Relaxed surfaces of CrFe3V4O16 (P2/m)

Miller indices refer to the conventional cell with roughly a = 8.3 Å, b = 5.6 Å, c = 6.1 Å, beta = 90.0°. A slab's termination, or an adsorbate's site, needn't be the most stable one. Unless it was free, the lattice is the bulk crystal's, which may come from another functional.

A (11-2) slab (5 Cr, 15 Fe, 80 O and 20 V atoms, net moment 10 μB), relaxed in r2SCAN+U:
120
Lattice="9.9771 0 0 -3.7126 11.1244 0 0 0 26.3849" pbc="T T F"
O -0.515 5.781 7.013
O 1.413 8.094 6.987
O 6.206 8.051 6.973
O 4.365 5.589 7.172
O -0.309 2.887 7.366
O 4.746 2.86 7.441
O 5.648 0.134 7.475
O 0.698 0.17 7.53
V 5.745 6.465 7.647
O 6.961 5.255 7.707
V 0.849 6.567 7.672
Fe -1.406 4.358 7.925
O 1.931 5.293 7.93
Cr 3.401 4.111 8.003
Fe 6.303 9.602 8.025
Fe 1.309 9.622 8.057
V 0.613 1.758 8.247
V 5.578 1.668 8.306
O 2.219 2.443 8.632
O 4.586 10.094 8.711
O 7.168 2.208 8.759
O -0.425 10.083 8.756
O 5.382 7.014 9.189
O 0.332 7.145 9.17
O 4.69 1.411 9.714
O -0.203 1.527 9.683
O -2.872 9.288 9.811
O 2.142 9.344 9.821
O -1.227 4.14 9.869
O 3.779 4.115 9.89
O 2.853 6.767 10.245
V -1.23 9.934 10.227
V 3.807 9.94 10.194
O -2.163 6.741 10.281
Fe 3.122 2.196 10.494
Fe 8.101 2.209 10.462
Cr 6.217 7.705 10.744
Fe 1.23 7.762 10.75
V -1.264 5.541 10.988
V 3.737 5.567 10.951
O 7.565 0.299 11.141
O -0.418 8.837 11.139
O 4.619 8.81 11.081
O 2.534 0.297 11.194
O 1.523 2.975 11.33
O 6.499 2.968 11.354
O 0.353 6.07 11.5
O 5.356 6.099 11.5
O 2.92 5.181 12.33
O 4.034 2.089 12.392
O 9.04 2.111 12.371
O 7.898 5.143 12.362
O 1.879 7.913 12.637
O 6.891 7.924 12.617
V 0.705 2.668 12.742
V 5.679 2.662 12.765
O 1.048 10.563 12.82
O 6.048 10.566 12.8
Cr 3.152 0.464 13.192
Fe 8.14 0.464 13.192
Fe 1.295 6.026 13.192
Fe 6.284 6.026 13.192
O 1.543 1.489 13.565
O 6.52 1.485 13.585
V -3.088 9.389 13.62
V 1.886 9.383 13.643
O 0.712 4.138 13.748
O 5.677 4.127 13.767
O 4.671 6.908 14.023
O 3.528 9.94 14.013
O -1.443 9.962 13.992
O -0.329 6.87 14.055
O 2.238 5.981 14.885
O 7.213 5.952 14.885
O 6.07 9.083 15.031
O 1.068 9.076 15.055
O 3.77 0.63 15.191
O 8.716 0.629 15.244
O 3.009 3.214 15.245
O 7.949 3.241 15.304
V -1.146 6.484 15.434
V 3.855 6.51 15.397
Fe 1.361 4.289 15.635
Cr 6.351 4.346 15.641
Fe 4.467 9.842 15.923
Fe -0.531 9.856 15.891
O -0.262 5.284 16.14
O 4.754 5.31 16.103
V 3.821 2.117 16.158
V 8.761 2.111 16.191
O -1.188 7.936 16.495
O 3.818 7.912 16.516
O 0.449 2.708 16.564
O 5.463 2.764 16.574
O 2.794 10.525 16.702
O -2.099 10.641 16.671
O 2.259 4.906 17.215
O 7.186 5.037 17.196
O 3.016 1.968 17.629
O 5.4 9.843 17.626
O 7.982 1.957 17.674
O 0.372 9.609 17.753
V 1.978 10.293 18.137
V -2.987 10.383 18.078
Fe 1.282 2.429 18.328
Fe 6.265 2.45 18.36
Cr -0.81 7.941 18.382
O 0.66 6.758 18.455
Fe 3.997 7.693 18.46
V 1.742 5.485 18.713
V 6.823 5.587 18.738
O 5.607 6.796 18.678
O 0.655 0.793 18.91
O 5.605 0.757 18.855
O -2.155 9.191 18.944
O 2.9 9.164 19.019
O -1.774 6.462 19.213
O 1.178 3.958 19.398
O 6.362 4 19.412
O 3.106 6.271 19.372

A (100) slab (4 Cr, 12 Fe, 64 O and 16 V atoms, net moment 8 μB), relaxed in r2SCAN+U:
96
Lattice="6.1426 0 0 0 11.1922 0 0 0 31.0799" pbc="T T F"
O 4.59 1.367 7.376
O 4.59 4.229 7.376
O 4.572 6.967 7.38
O 4.572 9.821 7.38
V 4.575 5.598 8.407
V 4.575 11.191 8.407
Fe 4.646 2.798 8.489
Fe 4.67 8.394 8.496
O 0.217 2.798 9.294
O 0.255 8.394 9.271
O 3.234 0.006 9.447
O 3.234 5.59 9.447
O 3.026 2.798 9.477
O 5.89 5.604 9.474
O 3.056 8.394 9.502
O 5.89 11.184 9.474
V 1.558 2.798 10.282
V 1.577 8.394 10.284
O 1.505 1.33 11.252
O 1.505 4.266 11.252
O 1.508 6.926 11.253
O 1.508 9.863 11.253
Fe 3.096 0.002 11.37
Fe 3.096 5.594 11.37
Cr 6.141 5.598 11.396
Cr 6.141 11.19 11.396
O 4.653 1.322 11.582
O 4.653 4.274 11.582
O 4.654 6.918 11.582
O 4.654 9.87 11.582
V 4.654 2.798 12.586
V 4.654 8.394 12.587
O 0.229 0 13.348
O 0.229 5.596 13.348
O 2.894 0 13.353
O 2.894 5.596 13.353
O 3.316 2.798 13.562
O 5.981 2.798 13.57
O 3.315 8.394 13.563
O 5.98 8.394 13.571
V 1.561 0 14.336
V 1.561 5.596 14.336
O 1.567 1.473 15.341
O 1.567 4.123 15.341
O 1.567 7.069 15.342
O 1.567 9.719 15.342
Fe 0.032 2.798 15.54
Fe 3.103 2.798 15.54
Fe 0.032 8.394 15.54
Fe 3.103 8.394 15.54
O 4.64 1.473 15.738
O 4.64 4.123 15.738
O 4.639 7.069 15.738
O 4.639 9.719 15.738
V 4.645 0 16.744
V 4.645 5.596 16.744
O 0.226 2.798 17.509
O 2.891 2.798 17.517
O 0.225 8.394 17.51
O 2.891 8.394 17.518
O 3.312 0 17.727
O 5.978 0 17.732
O 3.312 5.596 17.727
O 5.978 5.596 17.732
V 1.552 2.798 18.493
V 1.552 8.394 18.494
O 1.552 1.322 19.497
O 1.552 4.274 19.497
O 1.553 6.918 19.498
O 1.553 9.87 19.498
Cr 0.065 0.002 19.684
Cr 0.065 5.594 19.684
Fe 3.11 5.598 19.71
Fe 3.11 11.19 19.71
O 4.698 1.33 19.827
O 4.698 4.267 19.827
O 4.701 6.926 19.828
O 4.701 9.863 19.828
V 4.629 2.798 20.796
V 4.648 8.394 20.798
O 0.316 0.008 21.606
O 3.15 2.798 21.578
O 0.316 5.588 21.606
O 2.973 5.602 21.633
O 3.18 8.394 21.603
O 2.973 11.186 21.633
O 5.952 2.798 21.809
O 5.989 8.394 21.786
Fe 1.536 2.798 22.584
Fe 1.561 8.394 22.591
V 1.631 0.001 22.673
V 1.631 5.595 22.673
O 1.635 1.371 23.7
O 1.635 4.225 23.7
O 1.616 6.963 23.704
O 1.616 9.825 23.704

A (112) slab (5 Cr, 15 Fe, 80 O and 20 V atoms, net moment 10 μB), relaxed in r2SCAN+U:
120
Lattice="9.9771 0 0 3.6865 11.1096 0 0 0 26.366" pbc="T T F"
O 10.261 10.203 6.703
O 5.421 10.238 6.928
O 7.259 7.874 6.955
O 12.227 8.025 7.075
O 1.195 2.322 7.446
O 7.121 4.958 7.423
O 2.132 5.084 7.368
V 10.774 8.772 7.518
O 6.255 2.128 7.6
V 5.903 8.679 7.578
O 4.752 7.406 7.677
O 9.72 7.463 7.772
Fe 8.124 6.443 7.923
Fe 3.138 6.552 7.937
Fe 1.813 0.672 7.993
Cr 6.863 0.391 8.175
V 6.292 3.701 8.315
V 1.296 3.866 8.259
O 3.551 1.099 8.667
O 9.699 4.396 8.727
O 8.482 1.162 8.794
O 4.716 4.22 8.797
O 11.159 9.71 8.951
O 6.38 9.161 9.117
O 7.168 3.548 9.737
O 2.166 3.611 9.662
O 0.999 0.358 9.76
O 5.981 0.476 9.92
O 3.099 6.239 9.889
O 8.059 6.285 9.887
V 4.305 1.035 10.17
V 9.338 0.987 10.226
O 3.908 8.881 10.21
O 8.934 8.932 10.254
Fe 8.742 4.359 10.448
Cr 3.756 4.346 10.475
Fe 5.568 9.892 10.703
Fe 10.555 9.936 10.797
V 3.102 7.665 10.986
V 8.108 7.703 10.987
O 4.261 2.517 11.136
O 7.192 11.011 11.066
O 12.232 10.975 11.14
O 9.332 2.47 11.172
O 5.342 5.13 11.331
O 10.341 5.159 11.301
O 11.444 8.228 11.42
O 6.486 8.218 11.482
O 2.825 4.306 12.335
O 7.81 4.288 12.372
O 3.937 7.336 12.366
O 8.965 7.368 12.368
O 4.961 10.069 12.605
V 6.17 4.845 12.739
V 11.163 4.86 12.702
O 9.94 10.027 12.678
O 2.095 1.619 12.804
O 7.078 1.587 12.818
Fe 3.719 2.637 13.183
Fe 8.708 2.637 13.183
Fe 5.562 8.192 13.183
Cr 10.551 8.192 13.183
O 10.337 3.688 13.548
V 1.269 0.43 13.627
O 5.343 3.655 13.562
V 6.253 0.415 13.664
O 11.162 6.357 13.688
O 6.164 6.315 13.761
O 4.613 0.969 14.031
O 9.605 0.987 13.994
O 7.188 9.049 14
O 12.137 9.017 13.998
O 4.638 8.167 14.884
O 9.658 8.156 14.946
O 2.096 0.145 15.035
O 7.075 0.116 15.065
O 3.177 2.757 15.23
O 8.083 2.805 15.194
O 8.87 5.41 15.226
O 3.933 5.373 15.3
V 3.017 8.681 15.379
V 8.023 8.72 15.379
Fe 10.547 6.449 15.569
Fe 5.557 6.492 15.663
Cr 3.682 0.928 15.891
Fe 8.673 0.916 15.918
V 8.078 4.288 16.14
O 12.167 7.452 16.112
V 3.133 4.24 16.196
O 7.217 7.503 16.156
O 11.434 4.799 16.446
O 8.026 10.145 16.477
O 13.043 10.099 16.479
O 10.248 1.727 16.629
O 6.439 4.916 16.606
O 5.272 1.663 16.704
O 4.745 7.223 17.249
O 9.943 6.674 17.415
O 7.717 0.878 17.639
O 2.722 1.055 17.568
O 8.933 4.113 17.572
O 3.887 4.176 17.699
V 6.142 1.408 18.107
V 1.147 1.574 18.051
Cr 10.552 4.883 18.191
Fe 5.626 4.603 18.372
Fe 7.987 9.832 18.429
Fe 12.978 9.942 18.443
O 11.382 8.922 18.594
O 6.373 8.978 18.689
O 1.183 3.147 18.766
V 10.328 7.612 18.848
V 5.222 7.706 18.788
O 0.317 0.317 18.943
O 6.244 2.952 18.92
O 5.306 0.191 18.998
O 8.875 8.359 19.291
O 5.704 6.146 19.438
O 3.866 8.511 19.411
O 10.841 6.182 19.663

A (101) slab (3 Cr, 9 Fe, 48 O and 12 V atoms, net moment 6 μB), relaxed in r2SCAN+U with the first 32 atoms held:
72
Lattice="5.5961 0 0 0 10.281 0 0 0 29.1738" pbc="T T F"
O 0 3.792 11.91
O 1.473 1.411 12.006
O 4.123 1.411 12.006
O 0 8.744 12.024
O 2.798 9.156 12.215
O 1.314 6.271 12.251
O 4.282 6.271 12.251
O 2.798 3.891 12.351
V 2.798 5.476 12.841
Fe 2.798 2.174 13.355
Cr 0 7.315 13.355
V 2.798 9.153 13.869
O 2.798 0.458 14.359
O 2.798 5.473 14.494
O 1.314 8.359 14.458
O 4.282 8.359 14.458
O 1.473 2.937 14.703
O 4.123 2.937 14.703
O 0 5.885 14.686
O 0 0.556 14.799
V 0 2.135 15.299
Fe 2.798 4.003 15.822
Fe 0 9.143 15.822
V 0 5.871 16.345
O 0 7.45 16.845
O 1.473 5.069 16.941
O 4.123 5.069 16.941
O 0 2.121 16.959
O 2.798 2.532 17.15
O 1.314 9.928 17.186
O 4.282 9.928 17.186
O 2.798 7.548 17.286
O 2.798 5.061 7.118
O 2.798 0.078 7.302
O 1.383 2.628 7.426
O 4.213 2.628 7.426
V 2.798 1.772 7.843
Cr 0 3.483 8.421
Fe 2.798 8.995 8.516
V 2.798 5.441 8.645
O 2.798 7.178 8.685
O 1.291 4.746 9.383
O 4.306 4.746 9.383
O 2.798 1.691 9.526
O 0 2.188 9.768
O 0 7.179 9.844
O 1.456 9.572 9.795
O 4.14 9.572 9.795
V 0 8.745 10.374
Fe 0 5.456 10.8
Fe 2.798 0.387 10.91
V 0 2.213 11.431
V 2.798 9.138 17.754
Cr 0 0.652 18.266
Fe 2.798 5.859 18.385
V 2.798 2.529 18.791
O 2.798 4.096 19.313
O 1.331 1.696 19.351
O 4.266 1.696 19.351
O 2.798 9.209 19.402
O 0 9.619 19.649
O 1.51 6.531 19.797
O 4.086 6.531 19.797
O 0 4.095 20.487
V 0 5.837 20.525
Fe 0 2.284 20.637
Fe 2.798 7.868 20.78
V 0 9.532 21.33
O 1.4 8.664 21.779
O 4.196 8.664 21.779
O 0 0.93 21.876
O 0 6.221 22.051

A (111) slab (3 Cr, 9 Fe, 48 O and 12 V atoms, net moment 8 μB), relaxed in r2SCAN+U with the first 24 atoms held:
72
Lattice="8.3095 0 0 3.7844 9.2316 0 0 0 24.7095" pbc="T T F"
O 2.787 3.507 10.981
Cr 9.097 3.69 11.023
O 4.706 8.111 10.986
Fe 10.989 8.305 11.023
O 7.098 3.872 11.064
O 8.963 8.499 11.06
O 7.347 0.781 12.019
O 9.259 5.361 12.021
O 3.196 0.947 12.106
O 5.11 5.548 12.121
V 6.098 4.267 12.488
V 7.972 8.907 12.481
O 9.327 2.64 12.719
O 11.231 7.237 12.738
Fe 3.058 2.766 12.873
Fe 4.95 7.382 12.873
O 5.098 2.892 13.028
O 6.979 7.526 13.009
V 8.327 1.265 13.259
V 10.238 5.856 13.266
O 2.92 4.585 13.641
O 4.791 9.215 13.626
O 5.167 0.171 13.726
O 7.079 4.751 13.728
O 6.049 5.163 7.29
O 4.4 0.609 7.351
O 0.846 1.008 7.475
O 2.812 5.544 7.473
Fe 2.711 1.057 7.681
Cr 4.571 5.742 7.843
O 4.826 7.447 8.243
O 7.096 2.808 8.266
O 2.92 2.856 8.267
O 9.03 7.359 8.255
V 8.052 1.5 8.717
V 9.952 6.062 8.726
Fe 8.842 9.227 8.972
Fe 6.896 4.554 9.073
O 7.023 0.14 9.276
O 4.83 4.631 9.335
O 8.893 4.743 9.297
O 6.747 9.136 9.314
V 3.846 3.168 9.624
V 5.791 7.762 9.658
O 4.823 1.875 9.885
O 6.759 6.456 9.892
O 8.962 2.029 10.012
O 10.879 6.598 9.996
O 7.266 1.628 14.62
O 9.194 6.276 14.585
Cr 5.318 1.86 14.741
O 3.295 2.05 14.847
Fe 7.269 6.488 14.767
O 5.207 6.713 14.798
O 5.502 3.449 15.801
O 7.431 8.018 15.946
O 2.844 6.401 16.207
Fe 9.607 5.201 16.348
V 4.382 6.917 16.347
O 5.77 0.721 16.392
Fe 7.685 0.844 16.364
O 9.132 2.032 16.383
V 2.5 2.28 16.428
O 7.655 5.198 16.352
O 4.173 8.589 16.776
O 2.593 3.843 16.969
V 6.222 4.392 17.02
V 8.155 9.041 17.096
O 3.232 1.163 17.543
O 5.189 5.866 17.469
O 6.673 3.436 18.21
O 8.643 8.197 18.34

A (011) slab (3 Cr, 9 Fe, 48 O and 12 V atoms, net moment 6 μB), relaxed in r2SCAN+U with the first 26 atoms held:
72
Lattice="8.26 0 0 -0.0158 8.3095 0 0 0 28.7612" pbc="T T F"
V 5.332 0.363 12.322
V 7.093 4.536 12.305
O 6.114 3.546 13.208
O 6.318 7.695 13.213
O 0.194 1.228 13.311
O 3.944 5.411 13.3
O 4.332 1.354 13.412
Fe 4.138 3.383 13.356
O 8.082 5.538 13.401
Cr 0 7.537 13.356
O 2.161 3.22 13.505
O 1.942 7.38 13.5
V 1.183 2.229 14.407
V 2.944 6.402 14.39
O 2.173 1.25 15.299
O 1.977 5.409 15.296
O 8.082 7.307 15.343
Fe 4.146 1.112 15.425
O 4.332 3.139 15.371
Fe 0.008 5.267 15.425
O 0.194 3.227 15.506
O 3.944 7.395 15.479
O 6.118 0.975 15.55
O 6.298 5.126 15.554
V 7.093 8.305 16.442
V 5.332 4.132 16.459
O 6.414 6.18 7.271
O 6.43 3.94 8.697
V 6.319 5.622 8.742
O 1.998 7.661 9.145
O 1.944 3.527 9.242
O 3.994 1.492 9.255
Cr -0.001 3.571 9.332
O 4.685 6.268 9.318
O 8.149 1.786 9.383
O 8.142 5.72 9.351
Fe 3.832 7.987 9.485
V 2.997 2.6 10.186
V 1.074 6.722 10.202
O 2.169 5.773 10.998
O 2.059 1.644 11.147
Fe 0.03 1.436 11.17
O 6.271 1.283 11.342
O 8.097 3.549 11.262
O 3.959 3.651 11.302
O 6.123 5.497 11.324
Fe 4.139 5.622 11.286
O 0.212 7.709 11.361
O 4.188 7.666 11.365
O 8.216 1.048 17.396
O 6.341 3.165 17.39
O 6.119 7.402 17.419
O 3.958 0.935 17.507
Cr 0.009 3.017 17.459
O 0.087 5.046 17.481
O 4.419 5.146 17.521
O 1.945 2.89 17.747
Fe 4.14 7.213 17.789
O 2.171 6.775 17.993
V 3.108 2.052 18.614
V 0.876 6.043 18.708
Fe 0.444 0.769 19.239
O 8.05 2.55 19.447
O 8.172 7.307 19.364
O 4.06 3.172 19.475
Fe 4.829 4.938 19.476
O 4.376 6.672 19.534
O 2.224 1.04 19.685
O 1.178 4.967 20.046
O 6.524 4.74 20.27
V 7.997 3.936 20.576
O 8.115 3.453 22.072

A (11-1) slab (3 Cr, 9 Fe, 48 O and 12 V atoms, net moment 6 μB), relaxed in r2SCAN+U with the first 24 atoms held:
72
Lattice="8.3095 0 0 -3.7531 9.2443 0 0 0 24.6871" pbc="T T F"
O 0.553 3.85 10.997
O -1.345 8.469 10.976
O 4.702 3.658 11.087
O 2.806 8.3 11.057
V 7.54 0.338 11.413
V 5.681 4.951 11.436
O 2.541 2 11.706
O 0.638 6.625 11.695
Cr 4.541 1.858 11.828
Fe 2.664 6.48 11.828
O 6.54 1.715 11.949
O 4.69 6.334 11.961
V 1.542 3.377 12.243
V -0.353 8.008 12.219
O 4.379 0.057 12.568
O 2.523 4.66 12.598
O -1.636 4.49 12.679
O -3.534 9.11 12.658
O -1.346 7.603 13.641
O 4.771 2.587 13.684
Fe 6.811 2.786 13.676
O 0.542 2.986 13.667
O 2.906 7.214 13.711
Fe 4.935 7.409 13.676
O -1.094 7.286 6.309
O 4.261 0.236 7.155
O 0.662 1.897 7.155
O 2.29 4.811 7.291
V -0.565 8.072 7.578
O 5.027 2.894 7.726
V 1.315 3.319 7.833
O 3.563 7.678 7.947
Cr -0.006 0.185 8.145
V 5.009 1.327 8.293
V 3.195 6.025 8.312
O 6.609 0.936 8.388
Fe 6.261 4.236 8.432
O -1.897 8.954 8.358
O -0.068 4.163 8.453
O 4.686 5.401 8.482
O 0.208 7.012 8.682
O 2.188 2.673 9.083
O 4.286 1.143 9.922
O 2.404 5.846 9.897
O 0.265 0.728 9.992
Fe 2.272 0.92 10.019
Fe 0.357 5.593 9.956
O -1.59 5.37 10.106
O 6.916 1.074 14.663
O 5.071 5.712 14.72
O 2.778 0.896 14.793
O 0.887 5.472 14.774
V 3.726 2.205 15.045
V 1.833 6.824 15.04
O 2.697 3.6 15.432
O 0.871 8.208 15.375
O -3.183 8.485 15.423
O -1.249 3.851 15.454
Cr 0.721 3.714 15.638
Fe -1.204 8.314 15.74
V 7.865 0.609 15.944
V 5.992 5.188 16.009
O 0.536 1.966 16.272
O 4.692 1.925 16.385
O 2.746 6.55 16.44
O -1.393 6.491 16.468
Fe 3.025 4.767 16.933
Fe 4.914 0.128 16.978
O 6.794 0.162 17.218
O 1.13 4.374 17.182
O 4.842 4.701 17.25
O -0.53 8.964 17.35

A (012) slab (4 Cr, 12 Fe, 64 O and 16 V atoms, net moment 8 μB), relaxed in r2SCAN+U with the first 40 atoms held:
96
Lattice="8.26 0 0 -0.0158 12.767 0 0 0 26.3449" pbc="T T F"
V 7.093 6.632 11.134
V 1.183 0.224 11.177
Fe 0.008 3.428 11.155
Cr 0 9.812 11.155
O 6.298 3.336 11.323
O 1.942 9.709 11.342
O 4.332 1.397 11.794
O 3.944 7.782 11.791
O 8.082 7.934 11.846
O 0.194 1.525 11.893
O 6.114 5.987 12.308
O 2.157 12.354 12.338
V 5.332 2.689 12.502
Fe 4.138 5.881 12.502
V 2.944 9.073 12.501
Fe 4.13 12.264 12.502
O 2.161 5.775 12.695
O 6.103 12.175 12.665
O 8.082 10.237 13.11
O 0.194 3.828 13.157
O 4.332 3.98 13.212
O 3.944 10.365 13.209
O 6.334 2.053 13.661
O 1.977 8.426 13.68
Cr 0.016 1.95 13.848
Fe 0.008 8.334 13.848
V 7.093 11.538 13.826
V 1.183 5.13 13.87
O 1.957 1.848 14.035
O 6.298 8.242 14.016
O 8.098 0.073 14.538
O 4.332 6.303 14.486
O 3.944 12.688 14.484
O 0.194 6.43 14.586
O 2.173 4.493 15.031
O 6.114 10.893 15.001
V 2.96 1.212 15.194
Fe 4.146 4.403 15.194
V 5.332 7.595 15.194
Fe 4.138 10.787 15.194
O 6.847 2.306 6.863
O 1.474 8.695 6.86
O 0.039 0.257 8.016
O -0.001 6.68 7.992
V 7.267 1.689 8.261
V 1.033 8.096 8.257
O 6.172 11.069 8.448
O 1.954 4.68 8.492
Cr 0.154 4.969 8.637
Fe 8.005 11.342 8.667
O 5.887 1.098 9.124
O 2.379 7.458 9.129
O 8.042 3.07 9.18
O 0.259 9.509 9.17
O 3.934 2.902 9.29
O 4.277 9.275 9.324
V 2.95 4.168 9.798
V 5.27 10.548 9.795
Fe 4.182 1.083 9.874
O 6.071 7.162 9.935
Fe 4.075 7.454 9.876
O 2.194 0.772 9.968
O 8.119 5.329 10.472
O 3.912 5.502 10.512
O 4.336 11.891 10.52
O 0.127 11.689 10.56
O 6.354 9.945 10.921
O 1.948 3.558 10.981
O 6.082 4.285 15.425
O 2.217 10.647 15.44
O 8.085 2.352 15.798
O 4.026 2.488 15.803
O 0.206 8.709 15.838
O 4.292 8.881 15.824
O 1.957 0.674 16.414
Cr 0.076 6.791 16.447
O 6.366 7.023 16.37
Fe 8.225 0.399 16.454
V 7.173 3.702 16.545
V 1.137 10.052 16.573
O 1.889 6.734 16.941
O 8.159 4.99 17.019
O 0.154 11.337 17.025
O 6.503 0.374 17.169
O 3.894 4.663 17.244
O 4.411 11.064 17.252
Fe 4.445 2.836 17.694
Fe 3.875 9.223 17.713
O 6.276 3.153 17.887
O 2.038 9.518 17.916
V 3.086 6.135 18.022
V 5.177 12.511 18.106
O 4.15 7.539 18.347
O 4.145 1.167 18.362
O 2.432 5.639 19.374
O 5.69 11.98 19.503
